Relaxed surfaces of LaNiO2 (P4/mmm)

Miller indices refer to the conventional cell with roughly a = 4.0 Å, c = 3.3 Å. A slab's termination, or an adsorbate's site, needn't be the most stable one. Unless it was free, the lattice is the bulk crystal's, which may come from another functional.

A (001) slab with C added as an adsorbate (CLa12Ni12O24, net moment 0.1 μB), relaxed in RPBE with the first 26 atoms held:
49
Lattice="5.6613 5.6613 0 -5.6613 5.6613 0 0 0 25.8795" pbc="T T F"
Ni -2.831 5.661 6.859
Ni 2.831 5.661 6.859
O -1.548 4.378 6.984
O 4.114 4.378 6.984
O -4.114 6.944 6.984
O 1.548 6.944 6.984
La 0 0 8.175
La -2.831 2.831 8.175
La 2.831 2.831 8.175
La 0 5.661 8.175
O -1.392 1.439 9.735
O 1.392 4.223 9.735
O -1.392 7.1 9.735
O 1.392 9.884 9.735
Ni 0 2.831 10.014
Ni -2.831 5.661 9.964
Ni 2.831 5.661 9.964
Ni 0 8.492 10.014
O 1.411 1.42 10.188
O -1.411 4.241 10.188
O 1.411 7.081 10.188
O -1.411 9.903 10.188
La 0 0 11.684
La -2.831 2.831 11.684
La 2.831 2.831 11.684
La 0 5.661 11.684
O -1.417 1.425 13.18
O 1.406 4.248 13.18
O -4.235 4.251 13.206
O -1.42 7.065 13.206
Ni -0.002 2.833 13.328
Ni -2.828 5.659 13.362
Ni 2.836 5.656 13.357
Ni -0.006 8.498 13.402
O 4.229 4.263 13.591
O -4.235 7.066 13.598
O 1.434 7.058 13.627
O -1.426 4.257 13.696
La -5.633 5.667 15.201
La 0.002 5.694 15.169
La -2.837 8.464 15.201
La 2.798 8.49 15.169
O -1.269 1.696 16.398
O 1.135 4.099 16.398
O -1.264 7.208 16.374
O 1.284 9.756 16.374
Ni -0.007 8.499 16.505
Ni 0.282 2.548 16.882
C -4.241 7.072 17.235

A (001) slab with C added as an adsorbate (CLa12Ni12O24, net moment 1.9 μB), relaxed in RPBE with the first 26 atoms held:
49
Lattice="5.6613 5.6613 0 -5.6613 5.6613 0 0 0 25.8795" pbc="T T F"
Ni -2.831 5.661 6.859
Ni 2.831 5.661 6.859
O -1.548 4.378 6.984
O 4.114 4.378 6.984
O -4.114 6.944 6.984
O 1.548 6.944 6.984
La 0 0 8.175
La -2.831 2.831 8.175
La 2.831 2.831 8.175
La 0 5.661 8.175
O -1.392 1.439 9.735
O 1.392 4.223 9.735
O -1.392 7.1 9.735
O 1.392 9.884 9.735
Ni 0 2.831 10.014
Ni -2.831 5.661 9.964
Ni 2.831 5.661 9.964
Ni 0 8.492 10.014
O 1.411 1.42 10.188
O -1.411 4.241 10.188
O 1.411 7.081 10.188
O -1.411 9.903 10.188
La 0 0 11.684
La -2.831 2.831 11.684
La 2.831 2.831 11.684
La 0 5.661 11.684
O -1.412 1.418 13.165
O 1.411 4.242 13.166
O -4.24 4.252 13.205
O -1.423 7.069 13.205
Ni -0.001 2.829 13.318
Ni -2.831 5.661 13.388
Ni 2.831 5.662 13.362
Ni 0 8.492 13.427
O 4.226 4.264 13.642
O 1.433 7.057 13.642
O -1.428 4.256 13.683
O -4.236 7.064 13.683
La -0.015 5.68 15.188
La -2.812 8.477 15.188
La 2.805 8.499 15.188
La 0.007 11.297 15.188
O -1.2 1.631 16.317
O 1.19 4.021 16.318
O -1.293 7.199 16.387
O 1.28 9.772 16.388
Ni -0.006 8.486 16.494
Ni -0.004 2.827 17.056
C -0.011 2.82 18.671

A (001) slab with C added as an adsorbate (CLa12Ni12O24, net moment 1.4 μB), relaxed in RPBE with the first 26 atoms held:
49
Lattice="5.6613 5.6613 0 -5.6613 5.6613 0 0 0 25.8795" pbc="T T F"
Ni -2.831 5.661 6.859
Ni 2.831 5.661 6.859
O -1.548 4.378 6.984
O 4.114 4.378 6.984
O -4.114 6.944 6.984
O 1.548 6.944 6.984
La 0 0 8.175
La -2.831 2.831 8.175
La 2.831 2.831 8.175
La 0 5.661 8.175
O -1.392 1.439 9.735
O 1.392 4.223 9.735
O -1.392 7.1 9.735
O 1.392 9.884 9.735
Ni 0 2.831 10.014
Ni -2.831 5.661 9.964
Ni 2.831 5.661 9.964
Ni 0 8.492 10.014
O 1.411 1.42 10.188
O -1.411 4.241 10.188
O 1.411 7.081 10.188
O -1.411 9.903 10.188
La 0 0 11.684
La -2.831 2.831 11.684
La 2.831 2.831 11.684
La 0 5.661 11.684
O 1.408 4.238 13.195
O -1.423 7.071 13.202
O -4.239 4.249 13.322
O 4.241 7.073 13.262
Ni -2.82 5.67 13.385
Ni 2.829 5.659 13.418
Ni -0.013 2.818 13.47
Ni -0.012 8.478 13.464
O 4.239 4.277 13.601
O 1.446 7.066 13.605
O -1.442 4.249 13.664
O -4.245 7.046 13.657
La 2.712 8.583 15.111
La 0.085 11.208 15.106
La -0.014 5.69 15.181
La -2.792 8.467 15.179
O 1.143 3.964 16.37
O -1.281 7.202 16.372
Ni 0.024 8.513 16.39
O 1.351 9.851 16.393
Ni -0.085 2.743 16.765
O 4.167 6.998 17.168
C -0.955 1.885 18.133

A (001) slab with O2H added as an adsorbate (HLa12Ni12O26, net moment 0.8 μB), relaxed in RPBE with the first 26 atoms held:
51
Lattice="5.6613 5.6613 0 -5.6613 5.6613 0 0 0 25.8795" pbc="T T F"
Ni -2.831 5.661 6.859
Ni 2.831 5.661 6.859
O -1.548 4.378 6.984
O 4.114 4.378 6.984
O -4.114 6.944 6.984
O 1.548 6.944 6.984
La 0 0 8.175
La -2.831 2.831 8.175
La 2.831 2.831 8.175
La 0 5.661 8.175
O -1.392 1.439 9.735
O 1.392 4.223 9.735
O -1.392 7.1 9.735
O 1.392 9.884 9.735
Ni 0 2.831 10.014
Ni -2.831 5.661 9.964
Ni 2.831 5.661 9.964
Ni 0 8.492 10.014
O 1.411 1.42 10.188
O -1.411 4.241 10.188
O 1.411 7.081 10.188
O -1.411 9.903 10.188
La 0 0 11.684
La -2.831 2.831 11.684
La 2.831 2.831 11.684
La 0 5.661 11.684
O -4.223 4.245 13.162
O 1.426 4.248 13.173
O -1.432 7.07 13.166
O 4.227 7.082 13.168
Ni -2.828 5.656 13.327
Ni 2.844 5.65 13.325
Ni 0.003 2.824 13.393
Ni -0.003 8.493 13.365
O -1.435 4.274 13.628
O 4.253 4.272 13.591
O -4.227 7.043 13.585
O 1.424 7.041 13.603
La 0.051 5.608 15.193
La 2.842 8.443 15.163
La -2.829 8.468 15.217
La -5.62 5.678 15.28
O -1.343 1.592 16.389
O 1.333 4.195 16.368
O 1.256 9.646 16.363
O -1.247 7.125 16.455
Ni 0.121 2.737 16.585
Ni 0.003 8.406 16.604
O -4.134 6.993 16.729
H -2.554 6.825 17.762
O -3.506 6.748 18.041

A (001) slab with O2H added as an adsorbate (HLa12Ni12O26, net moment 0.6 μB), relaxed in RPBE with the first 26 atoms held:
51
Lattice="5.6613 5.6613 0 -5.6613 5.6613 0 0 0 25.8795" pbc="T T F"
Ni -2.831 5.661 6.859
Ni 2.831 5.661 6.859
O -1.548 4.378 6.984
O 4.114 4.378 6.984
O -4.114 6.944 6.984
O 1.548 6.944 6.984
La 0 0 8.175
La -2.831 2.831 8.175
La 2.831 2.831 8.175
La 0 5.661 8.175
O -1.392 1.439 9.735
O 1.392 4.223 9.735
O -1.392 7.1 9.735
O 1.392 9.884 9.735
Ni 0 2.831 10.014
Ni -2.831 5.661 9.964
Ni 2.831 5.661 9.964
Ni 0 8.492 10.014
O 1.411 1.42 10.188
O -1.411 4.241 10.188
O 1.411 7.081 10.188
O -1.411 9.903 10.188
La 0 0 11.684
La -2.831 2.831 11.684
La 2.831 2.831 11.684
La 0 5.661 11.684
O -1.417 7.041 13.083
O -1.462 1.472 13.165
O -4.206 4.267 13.158
O 1.481 4.261 13.181
Ni -2.809 5.648 13.247
Ni 2.819 5.715 13.203
O -4.218 6.963 13.226
Ni -0.002 8.515 13.329
Ni 0.034 2.854 13.475
O 4.314 4.34 13.497
O 1.331 7.035 13.603
O -1.451 4.32 13.675
La -5.383 5.702 15.12
La -0.372 6.006 15.249
La 2.986 8.29 15.416
O 0.424 2.407 15.523
La 2.628 3.594 15.474
O 3.714 5.795 16.107
O 1.346 9.734 16.336
O -1.546 7.661 16.406
O 1.022 4.797 16.613
Ni -0.061 8.664 16.624
Ni -0.22 3.426 16.929
H 3.678 6.08 17.041
O -1.721 2.659 17.414

A (001) slab with S added as an adsorbate (La12Ni12O24S, net moment 1.6 μB), relaxed in RPBE with the first 26 atoms held:
49
Lattice="5.6613 5.6613 0 -5.6613 5.6613 0 0 0 25.8795" pbc="T T F"
Ni -2.831 5.661 6.859
Ni 2.831 5.661 6.859
O -1.548 4.378 6.984
O 4.114 4.378 6.984
O -4.114 6.944 6.984
O 1.548 6.944 6.984
La 0 0 8.175
La -2.831 2.831 8.175
La 2.831 2.831 8.175
La 0 5.661 8.175
O -1.392 1.439 9.735
O 1.392 4.223 9.735
O -1.392 7.1 9.735
O 1.392 9.884 9.735
Ni 0 2.831 10.014
Ni -2.831 5.661 9.964
Ni 2.831 5.661 9.964
Ni 0 8.492 10.014
O 1.411 1.42 10.188
O -1.411 4.241 10.188
O 1.411 7.081 10.188
O -1.411 9.903 10.188
La 0 0 11.684
La -2.831 2.831 11.684
La 2.831 2.831 11.684
La 0 5.661 11.684
O 1.42 4.258 13.145
O 4.234 7.072 13.145
O -4.234 4.247 13.155
O -1.416 7.065 13.155
Ni 0.023 2.808 13.346
Ni -2.848 5.679 13.335
Ni 2.84 5.652 13.33
Ni -0.014 8.506 13.323
O -1.439 4.269 13.576
O -4.225 7.055 13.602
O 1.424 7.068 13.58
O 4.237 4.255 13.67
La -2.838 2.843 15.13
La -0.013 5.669 15.13
La -2.771 8.549 15.351
La -0.057 11.263 15.351
O -1.306 1.66 16.347
O 1.171 4.136 16.347
O -1.109 7.159 16.374
O 1.333 9.601 16.374
Ni -0.038 2.869 16.596
Ni -0.158 8.65 17.02
S 4.012 4.48 17.483

A (001) slab with S added as an adsorbate (La12Ni12O24S, net moment 1.6 μB), relaxed in RPBE with the first 26 atoms held:
49
Lattice="5.6613 5.6613 0 -5.6613 5.6613 0 0 0 25.8795" pbc="T T F"
Ni -2.831 5.661 6.859
Ni 2.831 5.661 6.859
O -1.548 4.378 6.984
O 4.114 4.378 6.984
O -4.114 6.944 6.984
O 1.548 6.944 6.984
La 0 0 8.175
La -2.831 2.831 8.175
La 2.831 2.831 8.175
La 0 5.661 8.175
O -1.392 1.439 9.735
O 1.392 4.223 9.735
O -1.392 7.1 9.735
O 1.392 9.884 9.735
Ni 0 2.831 10.014
Ni -2.831 5.661 9.964
Ni 2.831 5.661 9.964
Ni 0 8.492 10.014
O 1.411 1.42 10.188
O -1.411 4.241 10.188
O 1.411 7.081 10.188
O -1.411 9.903 10.188
La 0 0 11.684
La -2.831 2.831 11.684
La 2.831 2.831 11.684
La 0 5.661 11.684
O 1.42 4.25 13.195
O -1.392 7.1 13.154
O 4.242 7.072 13.195
O 1.392 9.884 13.154
Ni 0 2.831 13.328
Ni 0 8.492 13.268
Ni 2.831 5.661 13.371
O 1.372 1.459 13.486
O -1.372 4.202 13.486
Ni -2.831 5.661 13.497
O 4.229 4.263 13.639
O 1.432 7.06 13.639
La -2.83 2.853 15.212
La -5.639 5.662 15.212
La -0.022 5.661 15.212
La -2.831 8.47 15.212
S -2.831 5.661 15.877
O -1.274 1.556 16.383
O 1.274 4.105 16.383
O -1.039 7.453 16.436
O 1.039 9.531 16.436
Ni 0 2.831 16.564
Ni 0 8.492 17.337

A (001) slab with CH3 added as an adsorbate (CH3La12Ni12O24, net moment 0.8 μB), relaxed in RPBE with the first 26 atoms held:
52
Lattice="5.6613 5.6613 0 -5.6613 5.6613 0 0 0 25.8795" pbc="T T F"
Ni -2.831 5.661 6.859
Ni 2.831 5.661 6.859
O -1.548 4.378 6.984
O 4.114 4.378 6.984
O -4.114 6.944 6.984
O 1.548 6.944 6.984
La 0 0 8.175
La -2.831 2.831 8.175
La 2.831 2.831 8.175
La 0 5.661 8.175
O -1.392 1.439 9.735
O 1.392 4.223 9.735
O -1.392 7.1 9.735
O 1.392 9.884 9.735
Ni 0 2.831 10.014
Ni -2.831 5.661 9.964
Ni 2.831 5.661 9.964
Ni 0 8.492 10.014
O 1.411 1.42 10.188
O -1.411 4.241 10.188
O 1.411 7.081 10.188
O -1.411 9.903 10.188
La 0 0 11.684
La -2.831 2.831 11.684
La 2.831 2.831 11.684
La 0 5.661 11.684
O -4.244 4.248 13.188
O 1.42 4.25 13.168
O -1.418 7.074 13.187
O 4.241 7.071 13.168
Ni 2.831 5.661 13.334
Ni -2.831 5.661 13.369
Ni 0 8.491 13.381
Ni 0 2.83 13.477
O 4.223 4.269 13.616
O 1.438 7.053 13.614
O -1.426 4.255 13.665
O -4.236 7.066 13.665
La 0.002 5.686 15.187
La -2.806 8.493 15.188
La 2.805 8.488 15.187
La -0.001 11.296 15.188
O -1.299 1.529 16.319
O 1.301 4.131 16.32
O -1.284 7.207 16.408
O 1.285 9.774 16.408
Ni 0.001 8.49 16.528
Ni -0.002 2.833 16.554
C -0.03 2.864 18.464
H -0.825 3.582 18.719
H -0.283 1.857 18.816
H 0.947 3.213 18.816

A (001) slab with C added as an adsorbate (CLa6Ni6O12, net moment 0.4 μB), relaxed in RPBE with the first 19 atoms held:
25
Lattice="5.6613 0 0 0 5.6613 0 0 0 25.8795" pbc="T T F"
Ni 2.831 0 6.859
O 1.548 1.283 6.984
O 4.114 4.378 6.984
La 0 0 8.175
La 2.831 2.831 8.175
O 4.269 1.439 9.735
O 1.392 4.223 9.735
Ni 2.831 0 9.964
Ni 0 2.831 10.014
O 1.411 1.42 10.188
O 4.251 4.241 10.188
La 0 0 11.684
La 2.831 2.831 11.684
O 4.241 1.411 13.179
O 1.42 4.251 13.179
Ni 2.831 0 13.354
Ni 0 2.831 13.403
O 1.439 1.392 13.632
O 4.223 4.269 13.632
La 0.017 0.044 15.187
La 2.787 2.814 15.187
O 4.408 1.702 16.389
O 1.129 4.084 16.389
Ni 0.286 2.544 16.889
C 1.441 1.39 17.183

A (001) slab with C added as an adsorbate (CLa6Ni6O12, net moment 1.4 μB), relaxed in RPBE with the first 19 atoms held:
25
Lattice="5.6613 0 0 0 5.6613 0 0 0 25.8795" pbc="T T F"
Ni 2.831 0 6.859
O 1.548 1.283 6.984
O 4.114 4.378 6.984
La 0 0 8.175
La 2.831 2.831 8.175
O 4.269 1.439 9.735
O 1.392 4.223 9.735
Ni 2.831 0 9.964
Ni 0 2.831 10.014
O 1.411 1.42 10.188
O 4.251 4.241 10.188
La 0 0 11.684
La 2.831 2.831 11.684
O 4.241 1.411 13.179
O 1.42 4.251 13.179
Ni 2.831 0 13.354
Ni 0 2.831 13.403
O 1.439 1.392 13.632
O 4.223 4.269 13.632
La 5.577 0.071 15.081
La 2.901 2.747 15.08
O 4.416 1.587 16.337
Ni 0.011 2.842 16.735
O 2.048 4.876 16.924
C 1.189 4.018 17.011

A (001) slab with CO added as an adsorbate (CLa12Ni12O25), relaxed in RPBE with the first 26 atoms held:
50
Lattice="5.6613 5.6613 0 -5.6613 5.6613 0 0 0 25.8795" pbc="T T F"
Ni -2.831 5.661 6.859
Ni 2.831 5.661 6.859
O -1.548 4.378 6.984
O 4.114 4.378 6.984
O -4.114 6.944 6.984
O 1.548 6.944 6.984
La 0 0 8.175
La -2.831 2.831 8.175
La 2.831 2.831 8.175
La 0 5.661 8.175
O -1.392 1.439 9.735
O 1.392 4.223 9.735
O -1.392 7.1 9.735
O 1.392 9.884 9.735
Ni 0 2.831 10.014
Ni -2.831 5.661 9.964
Ni 2.831 5.661 9.964
Ni 0 8.492 10.014
O 1.411 1.42 10.188
O -1.411 4.241 10.188
O 1.411 7.081 10.188
O -1.411 9.903 10.188
La 0 0 11.684
La -2.831 2.831 11.684
La 2.831 2.831 11.684
La 0 5.661 11.684
O -1.413 1.419 13.164
O 1.412 4.244 13.164
O -4.241 4.258 13.179
O -1.428 7.072 13.179
Ni 0.004 2.827 13.302
Ni -2.83 5.661 13.373
Ni 2.834 5.658 13.359
Ni -0.002 8.494 13.415
O 1.435 7.057 13.648
O -1.427 4.258 13.669
O 4.227 4.265 13.658
O -4.23 7.061 13.671
La 0.005 0.01 15.213
La 2.821 2.825 15.213
La 0.017 5.646 15.191
La 2.846 8.475 15.191
O -1.197 1.699 16.302
O 1.132 4.028 16.302
O -1.265 7.206 16.384
O 1.286 9.757 16.384
Ni 0.007 8.485 16.535
Ni 0.406 2.425 17.138
C 1.268 1.562 18.385
O -3.862 6.692 19.271

A (001) slab with CO added as an adsorbate (CLa12Ni12O25, net moment 1.5 μB), relaxed in RPBE with the first 26 atoms held:
50
Lattice="5.6613 5.6613 0 -5.6613 5.6613 0 0 0 25.8795" pbc="T T F"
Ni -2.831 5.661 6.859
Ni 2.831 5.661 6.859
O -1.548 4.378 6.984
O 4.114 4.378 6.984
O -4.114 6.944 6.984
O 1.548 6.944 6.984
La 0 0 8.175
La -2.831 2.831 8.175
La 2.831 2.831 8.175
La 0 5.661 8.175
O -1.392 1.439 9.735
O 1.392 4.223 9.735
O -1.392 7.1 9.735
O 1.392 9.884 9.735
Ni 0 2.831 10.014
Ni -2.831 5.661 9.964
Ni 2.831 5.661 9.964
Ni 0 8.492 10.014
O 1.411 1.42 10.188
O -1.411 4.241 10.188
O 1.411 7.081 10.188
O -1.411 9.903 10.188
La 0 0 11.684
La -2.831 2.831 11.684
La 2.831 2.831 11.684
La 0 5.661 11.684
O 4.233 7.064 13.196
O 1.404 9.896 13.193
O 1.422 4.252 13.299
O -1.411 7.08 13.262
Ni -2.831 5.66 13.357
Ni 2.837 5.667 13.402
Ni -0.006 8.486 13.402
Ni -0.013 2.817 13.473
O -1.423 4.275 13.595
O -4.216 7.068 13.594
O 4.226 4.237 13.724
O 1.407 7.055 13.723
La 2.707 2.884 15.119
La 0.054 5.536 15.118
La -0.001 0.042 15.184
La -2.782 2.823 15.184
O -1.281 1.543 16.375
Ni 0.024 2.852 16.377
O 1.355 4.185 16.384
O 1.407 9.892 16.417
O -1.502 6.988 16.845
C -0.784 7.704 17.599
Ni 0.471 8.955 17.597
O -0.616 7.874 18.834
